Relaxed structures: P63mc PbI2(0001) [4H polytype] on R-3m CsICl2(01-12)

7 cells of PbI2(0001) on 4 of CsICl2(01-12), with [1-540] along [2-1-10]; the film is strained by +4.0% and +3.2% in the plane and −4.0% along its normal. The learned potential PET-MAD placed the film on the substrate, for up to three pairs of terminations. DFT then relaxed up to 6 Å on each side of the interface, with the rest of the substrate held and the rest of the film rigid, and the same atoms of each slab alone.

The interface (40 Cl, 20 Cs, 76 I and 28 Pb atoms), relaxed in r2SCAN+rVV10:
164
Lattice="0 12.4725 0 -10.8871 -6.2363 0 0 0 60.48" pbc="T T F"
Cl -9.669 -3.122 7.093
Cl -9.669 3.114 7.093
Cl -4.225 3.114 7.093
Cl -4.225 9.35 7.093
I -6.113 -3.116 8.758
I -6.113 3.12 8.758
I -0.669 3.12 8.758
I -0.669 9.356 8.758
Cs -8.837 0.006 8.926
Cs -3.393 0.006 8.926
Cs -8.837 6.242 8.926
Cs -3.393 6.242 8.926
Cl -8.033 -3.114 10.509
Cl -8.033 3.122 10.509
Cl -2.59 3.122 10.509
Cl -2.59 9.359 10.509
Cl -6.081 0.005 11.221
Cl -0.637 0.005 11.221
Cl -6.081 6.242 11.221
Cl -0.637 6.242 11.221
Cs -10.717 -3.118 12.922
I -7.995 0 12.922
I -2.551 0 12.922
Cs -10.717 3.118 12.922
Cs -5.273 3.118 12.922
I -7.995 6.236 12.922
I -2.551 6.236 12.922
Cs -5.273 9.354 12.922
Cl -9.909 0 14.61
Cl -4.465 0 14.61
Cl -9.909 6.236 14.61
Cl -4.465 6.236 14.61
Cl -7.952 -3.118 15.285
Cl -7.952 3.118 15.285
Cl -2.509 3.118 15.285
Cl -2.509 9.354 15.285
I -9.866 -3.118 16.973
Cs -7.144 0 16.973
Cs -1.701 0 16.973
I -9.866 3.118 16.973
I -4.423 3.118 16.973
Cs -7.144 6.236 16.973
Cs -1.701 6.236 16.973
I -4.423 9.354 16.973
Cl -6.337 -3.118 18.66
Cl -6.337 3.118 18.66
Cl -0.893 3.118 18.66
Cl -0.893 9.354 18.66
Cl -9.824 0 19.335
Cl -4.38 0 19.335
Cl -9.824 6.236 19.335
Cl -4.38 6.236 19.335
Cs -9.016 -3.118 21.023
I -6.294 0 21.023
I -0.85 0 21.023
Cs -9.016 3.118 21.023
Cs -3.572 3.118 21.023
I -6.294 6.236 21.023
I -0.85 6.236 21.023
Cs -3.572 9.354 21.023
Cl -8.212 0.001 22.723
Cl -2.772 -0.008 22.716
Cl -8.216 6.237 22.71
Cl -2.765 6.243 22.721
Cl -6.187 3.119 23.347
Cl -6.282 -3.108 23.427
Cl -0.766 3.124 23.353
Cl -0.803 9.336 23.448
Cs -0.04 -0.018 25.029
Cs -5.468 6.228 25.024
Cs -5.484 0.01 25.054
I -8.123 3.147 25.091
I -2.708 3.127 25.096
Cs -0.025 6.217 25.072
I -8.225 -3.169 25.166
I -2.764 9.346 25.16
Cl -4.609 3.122 26.725
Cl -10.023 3.157 26.718
Cl -4.753 9.341 26.706
Cl -10.181 -3.235 26.754
I -7.975 -1.763 29.324
I -3.289 -0.895 29.274
I -9.557 6.05 29.294
I -1.879 3.485 29.392
I -4.916 6.755 29.401
I -6.657 2.456 29.467
I -0.364 7.669 29.516
Pb -10.097 -3.686 30.985
Pb -5.401 -2.818 30.985
Pb -3.922 1.645 31.138
Pb -0.781 10.548 31.111
Pb -7.048 5.162 31.22
Pb -8.599 0.695 31.307
Pb -2.389 6.011 31.337
I -1.252 0.776 32.837
I -7.495 7.979 32.82
I -5.907 -0.264 32.907
I -2.906 8.859 32.908
I -10.655 -1.207 33.002
I -9.194 3.445 32.997
I -4.544 4.216 33.038
I -8.092 -1.942 36.185
I -3.426 -1.051 36.185
I -6.537 2.513 36.185
I -1.871 3.404 36.185
I -9.648 6.077 36.185
I -4.982 6.967 36.185
I -0.316 7.858 36.185
Pb -10.679 -1.057 37.97
Pb -6.013 -0.166 37.97
Pb -1.347 0.724 37.97
Pb -9.123 3.397 37.97
Pb -4.458 4.288 37.97
Pb -7.568 7.852 37.97
Pb -2.902 8.743 37.97
I -10.159 -3.738 39.753
I -5.493 -2.847 39.753
I -8.604 0.717 39.753
I -3.938 1.608 39.753
I -7.049 5.171 39.753
I -2.383 6.062 39.753
I -0.827 10.517 39.753
I -8.083 -1.957 42.96
I -3.417 -1.066 42.96
I -6.527 2.497 42.96
I -1.861 3.388 42.96
I -9.638 6.061 42.96
I -4.972 6.952 42.96
I -0.306 7.843 42.96
Pb -10.159 -3.733 44.75
Pb -5.493 -2.842 44.75
Pb -8.603 0.722 44.75
Pb -3.938 1.612 44.75
Pb -7.048 5.176 44.75
Pb -2.382 6.067 44.75
Pb -0.827 10.521 44.75
I -10.682 -1.057 46.535
I -6.016 -0.166 46.535
I -1.35 0.725 46.535
I -9.127 3.398 46.535
I -4.461 4.288 46.535
I -7.572 7.852 46.535
I -2.906 8.743 46.535
I -8.098 -1.935 49.778
I -3.432 -1.044 49.778
I -6.543 2.519 49.778
I -1.877 3.41 49.778
I -9.653 6.083 49.778
I -4.987 6.974 49.778
I -0.322 7.865 49.778
Pb -10.687 -1.051 51.559
Pb -6.021 -0.16 51.559
Pb -1.355 0.731 51.559
Pb -9.131 3.403 51.559
Pb -4.466 4.294 51.559
Pb -7.576 7.858 51.559
Pb -2.91 8.749 51.559
I -10.164 -3.731 53.352
I -5.498 -2.84 53.352
I -8.609 0.723 53.352
I -3.943 1.614 53.352
I -7.053 5.178 53.352
I -2.388 6.069 53.352
I -0.832 10.523 53.352

The strained slab of P63mc PbI2(0001) [4H polytype] alone (56 I and 28 Pb atoms), relaxed in r2SCAN+rVV10:
84
Lattice="0 12.4725 0 -10.8871 -6.2363 0 0 0 38.4" pbc="T T F"
I -8.083 -1.969 7.206
I -3.417 -1.075 7.201
I -6.528 2.484 7.202
I -1.865 3.378 7.203
I -9.642 6.048 7.205
I -4.975 6.938 7.208
I -0.306 7.828 7.208
Pb -10.162 -3.747 8.996
Pb -5.486 -2.852 8.999
Pb -8.601 0.709 9.001
Pb -3.941 1.599 8.997
Pb -7.05 5.161 8.999
Pb -2.382 6.053 8.999
Pb -0.829 10.508 8.999
I -10.684 -1.065 10.78
I -6.017 -0.172 10.784
I -1.358 0.716 10.784
I -9.128 3.389 10.788
I -4.466 4.284 10.781
I -7.572 7.848 10.78
I -2.903 8.732 10.782
I -8.102 -1.942 14.031
I -3.436 -1.051 14.031
I -6.546 2.512 14.031
I -1.88 3.403 14.031
I -9.657 6.076 14.031
I -4.991 6.967 14.031
I -0.325 7.858 14.031
Pb -10.688 -1.058 15.816
Pb -6.022 -0.167 15.816
Pb -1.356 0.724 15.816
Pb -9.133 3.397 15.816
Pb -4.467 4.287 15.816
Pb -7.577 7.851 15.816
Pb -2.912 8.742 15.816
I -10.169 -3.738 17.599
I -5.503 -2.847 17.599
I -8.613 0.716 17.599
I -3.947 1.607 17.599
I -7.058 5.171 17.599
I -2.392 6.062 17.599
I -0.837 10.516 17.599
I -8.092 -1.958 20.807
I -3.426 -1.067 20.807
I -6.537 2.497 20.807
I -1.871 3.388 20.807
I -9.647 6.06 20.807
I -4.981 6.951 20.807
I -0.316 7.842 20.807
Pb -10.168 -3.734 22.596
Pb -5.502 -2.843 22.596
Pb -8.613 0.721 22.596
Pb -3.947 1.612 22.596
Pb -7.057 5.175 22.596
Pb -2.392 6.066 22.596
Pb -0.836 10.521 22.596
I -10.692 -1.058 24.381
I -6.026 -0.167 24.381
I -1.36 0.724 24.381
I -9.136 3.397 24.381
I -4.47 4.288 24.381
I -7.581 7.851 24.381
I -2.915 8.742 24.381
I -8.107 -1.936 27.624
I -3.441 -1.045 27.624
I -6.552 2.518 27.624
I -1.886 3.409 27.624
I -9.663 6.082 27.624
I -4.997 6.973 27.624
I -0.331 7.864 27.624
Pb -10.696 -1.052 29.406
Pb -6.03 -0.161 29.406
Pb -1.364 0.73 29.406
Pb -9.141 3.403 29.406
Pb -4.475 4.294 29.406
Pb -7.586 7.857 29.406
Pb -2.92 8.748 29.406
I -10.173 -3.732 31.199
I -5.508 -2.841 31.199
I -8.618 0.723 31.199
I -3.952 1.614 31.199
I -7.063 5.177 31.199
I -2.397 6.068 31.199
I -0.842 10.523 31.199
